Relaxed structures: P-4m2 InGaSb2(100) [zincblende (110)] on P-43m Cu3TaS4(110)

3 cells of InGaSb2(100) on 2 of Cu3TaS4(110), with [011] along [1-10]; the film is strained by +0.1% and −1.5% in the plane and +0.7% along its normal. The learned potential PET-MAD placed the film on the substrate, for up to three pairs of terminations. DFT then relaxed up to 6 Å on each side of the interface, with the rest of the substrate held and the rest of the film rigid, and the same atoms of each slab alone.

The strained slab of P-4m2 InGaSb2(100) [zincblende (110)] alone (15 Ga, 15 In and 30 Sb atoms), relaxed in r2SCAN+rVV10:
60
Lattice="0 7.7047 0 -10.8961 0 0 0 0 34.56" pbc="T T F"
Sb -0.119 1.729 6.939
Sb -3.752 4.298 6.939
Sb -7.384 6.866 6.938
In -8.337 1.666 7.659
In -1.074 4.234 7.66
In -4.706 6.803 7.66
Ga -0.788 0.79 9.34
Ga -4.42 3.357 9.34
Ga -8.052 5.926 9.339
Sb -3.462 0.859 9.401
Sb -7.093 3.428 9.401
Sb -10.726 5.996 9.401
Sb -10.88 1.925 11.626
In -8.081 2.032 11.636
Sb -3.616 4.492 11.626
In -0.818 4.6 11.636
Sb -7.248 7.061 11.626
In -4.449 7.168 11.636
Ga -0.818 0.749 13.87
Sb -3.482 0.834 13.87
Ga -4.45 3.317 13.87
Sb -7.114 3.402 13.87
Ga -8.082 5.886 13.87
Sb -10.746 5.97 13.87
Sb -10.874 1.94 16.109
In -8.082 2.036 16.109
Sb -3.61 4.509 16.109
In -0.818 4.604 16.109
Sb -7.242 7.077 16.109
In -4.45 7.172 16.109
Ga -0.818 0.749 18.348
Sb -3.482 0.834 18.347
Ga -4.45 3.317 18.348
Sb -7.114 3.402 18.347
Ga -8.082 5.886 18.348
Sb -10.746 5.97 18.347
Sb -10.874 1.94 20.586
In -8.082 2.036 20.586
Sb -3.61 4.509 20.586
In -0.818 4.604 20.586
Sb -7.242 7.077 20.586
In -4.45 7.172 20.586
Ga -0.818 0.749 22.825
Sb -3.482 0.834 22.824
Ga -4.45 3.317 22.825
Sb -7.114 3.402 22.824
Ga -8.082 5.886 22.825
Sb -10.746 5.97 22.824
Sb -10.844 1.982 25.004
Sb -3.579 4.55 25.004
Sb -7.211 7.118 25.004
In -8.034 2.099 25.17
In -0.77 4.667 25.17
In -4.402 7.235 25.17
Ga -1.07 0.389 26.765
Ga -4.702 2.957 26.765
Ga -8.334 5.526 26.765
Sb -3.571 0.704 27.626
Sb -7.204 3.272 27.626
Sb -10.835 5.84 27.626

The interface (30 Cu, 15 Ga, 15 In, 40 S, 30 Sb and 10 Ta atoms), relaxed in r2SCAN+rVV10:
140
Lattice="0 7.7047 0 -10.8961 0 0 0 0 56" pbc="T T F"
S -6.725 4.212 7.426
S -1.277 4.212 7.426
Cu -7.927 6 7.877
Cu -2.478 6 7.877
Ta -8.155 3.852 9.242
Ta -2.707 3.852 9.242
S -9.53 2.035 9.286
S -4.082 2.035 9.286
Cu -10.88 3.923 9.34
Cu -5.432 3.923 9.34
S -9.494 5.798 9.427
S -4.046 5.798 9.427
Cu -8.243 1.918 11.202
Cu -2.795 1.918 11.202
S -6.86 3.804 11.158
S -1.412 3.804 11.158
Cu -8.118 5.724 11.278
Cu -2.67 5.724 11.278
S -6.843 7.703 11.277
S -1.395 7.703 11.277
Ta -8.172 0 13.156
Cu -5.448 0 13.156
Ta -2.724 0 13.156
Cu 0 0 13.156
S -9.505 1.885 13.156
S -4.057 1.885 13.156
S -9.505 5.819 13.156
S -4.057 5.819 13.156
S -6.839 0 15.042
S -1.391 0 15.042
Cu -8.172 1.926 15.083
Cu -2.724 1.926 15.083
S -6.839 3.852 15.123
S -1.391 3.852 15.123
Cu -8.172 5.779 15.083
Cu -2.724 5.779 15.083
S -9.505 1.967 17.009
S -4.057 1.967 17.009
Ta -8.172 3.852 17.009
Cu -5.448 3.852 17.009
Ta -2.724 3.852 17.009
Cu 0 3.852 17.009
S -9.505 5.738 17.009
S -4.057 5.738 17.009
Cu -8.172 1.926 18.935
Cu -2.724 1.926 18.935
S -6.839 3.852 18.894
S -1.391 3.852 18.894
Cu -8.172 5.779 18.935
Cu -2.724 5.779 18.935
S -6.839 0 18.976
S -1.391 0 18.976
Ta -8.172 0 20.861
Cu -5.448 0 20.861
Ta -2.724 0 20.861
Cu 0 0 20.861
S -9.505 1.885 20.861
S -4.057 1.885 20.861
S -9.505 5.819 20.861
S -4.057 5.819 20.861
Cu -2.518 5.682 22.718
S -1.366 7.7 22.729
S -6.866 0.006 22.757
Cu -2.777 1.902 22.754
S -6.938 3.949 22.841
Cu -8.301 5.784 22.807
Cu -8.173 1.967 22.864
S -1.303 3.695 22.853
S -4.277 2.113 24.508
Cu -5.368 4.201 24.509
S -9.717 5.696 24.622
Cu -10.842 3.611 24.745
Ta -2.704 3.729 24.7
S -3.71 5.82 24.681
S -9.232 2.009 24.9
Ta -8.106 4.021 24.856
S -6.512 5.078 26.319
Cu -2.379 5.644 26.492
Cu -8.62 6.087 26.592
S -1.476 3.557 26.672
Sb -5.311 1.693 27.818
Sb -1.545 7.295 28.089
Sb -9.072 4.144 28.205
Ga -2.719 1.982 28.378
Ga -6.416 4.003 28.505
Ga -9.925 6.749 28.629
In -6.108 0.655 30.296
In -2.608 5.93 30.35
Sb -5.413 5.633 30.404
Sb -8.937 0.578 30.525
Sb -1.895 3.212 30.573
In -10.038 3.183 30.667
Sb -5.314 1.965 32.671
Ga -6.17 4.494 32.689
Sb -8.858 4.606 32.741
Ga -9.878 7.075 32.733
Sb -1.652 7.171 32.688
Ga -2.671 1.931 32.769
Sb -9.032 0.562 34.952
In -6.241 0.657 34.952
Sb -1.768 3.13 34.952
In -9.873 3.225 34.952
Sb -5.4 5.698 34.952
In -2.609 5.794 34.952
Ga -2.609 1.939 37.191
Sb -5.272 2.023 37.191
Ga -6.241 4.507 37.191
Sb -8.904 4.592 37.191
Ga -9.873 7.075 37.191
Sb -1.64 7.16 37.191
Sb -9.032 0.562 39.429
In -6.241 0.657 39.43
Sb -1.768 3.13 39.429
In -9.873 3.225 39.43
Sb -5.4 5.698 39.429
In -2.609 5.794 39.43
Ga -2.609 1.939 41.669
Sb -5.272 2.023 41.668
Ga -6.241 4.507 41.669
Sb -8.904 4.592 41.668
Ga -9.873 7.075 41.669
Sb -1.64 7.16 41.668
Sb -9.032 0.562 43.907
In -6.241 0.657 43.907
Sb -1.768 3.13 43.907
In -9.873 3.225 43.907
Sb -5.4 5.698 43.907
In -2.609 5.794 43.907
Sb -5.245 2.053 46.14
Sb -8.877 4.621 46.14
Sb -1.613 7.189 46.14
Ga -2.577 1.972 46.2
Ga -6.209 4.54 46.2
Ga -9.841 7.108 46.2
In -6.505 0.286 47.868
In -10.137 2.855 47.868
In -2.873 5.423 47.868
Sb -9.175 0.36 48.602
Sb -1.911 2.928 48.602
Sb -5.543 5.497 48.602

The strained slab of P-4m2 InGaSb2(100) [zincblende (110)] alone (15 Ga, 15 In and 30 Sb atoms), relaxed in r2SCAN+rVV10:
60
Lattice="0 7.7047 0 -10.8961 0 0 0 0 34.56" pbc="T T F"
Sb -5.379 1.86 6.928
Sb -9.012 4.426 6.927
Sb -1.747 6.994 6.927
Ga -2.884 1.534 7.804
Ga -6.518 4.103 7.805
Ga -10.149 6.67 7.805
In -6.23 0.664 9.363
In -9.862 3.232 9.363
In -2.597 5.8 9.363
Sb -9.029 0.556 9.587
Sb -1.765 3.124 9.587
Sb -5.396 5.693 9.587
Sb -5.299 1.97 11.7
Sb -8.931 4.538 11.7
Sb -1.667 7.106 11.7
Ga -2.629 1.895 11.788
Ga -6.261 4.463 11.788
Ga -9.893 7.031 11.788
Sb -9.041 0.539 13.983
In -6.25 0.634 13.984
Sb -1.778 3.107 13.983
In -9.883 3.202 13.984
Sb -5.41 5.675 13.983
In -2.618 5.771 13.984
Ga -2.618 1.915 16.223
Sb -5.282 2 16.222
Ga -6.25 4.484 16.223
Sb -8.914 4.568 16.222
Ga -9.882 7.052 16.223
Sb -1.65 7.137 16.222
Sb -9.041 0.539 18.461
In -6.25 0.634 18.461
Sb -1.778 3.107 18.461
In -9.883 3.202 18.461
Sb -5.41 5.675 18.461
In -2.618 5.771 18.461
Ga -2.618 1.915 20.7
Sb -5.282 2 20.699
Ga -6.25 4.484 20.7
Sb -8.914 4.568 20.699
Ga -9.882 7.052 20.7
Sb -1.65 7.137 20.699
Sb -9.041 0.539 22.938
In -6.25 0.634 22.939
Sb -1.778 3.107 22.938
In -9.883 3.202 22.939
Sb -5.41 5.675 22.938
In -2.618 5.771 22.939
Ga -2.587 1.948 25.232
Sb -5.255 2.029 25.171
Ga -6.219 4.517 25.232
Sb -8.887 4.598 25.171
Ga -9.851 7.085 25.232
Sb -1.623 7.166 25.171
In -6.514 0.263 26.9
In -10.147 2.832 26.9
In -2.882 5.4 26.9
Sb -9.184 0.337 27.633
Sb -1.92 2.905 27.633
Sb -5.552 5.473 27.633
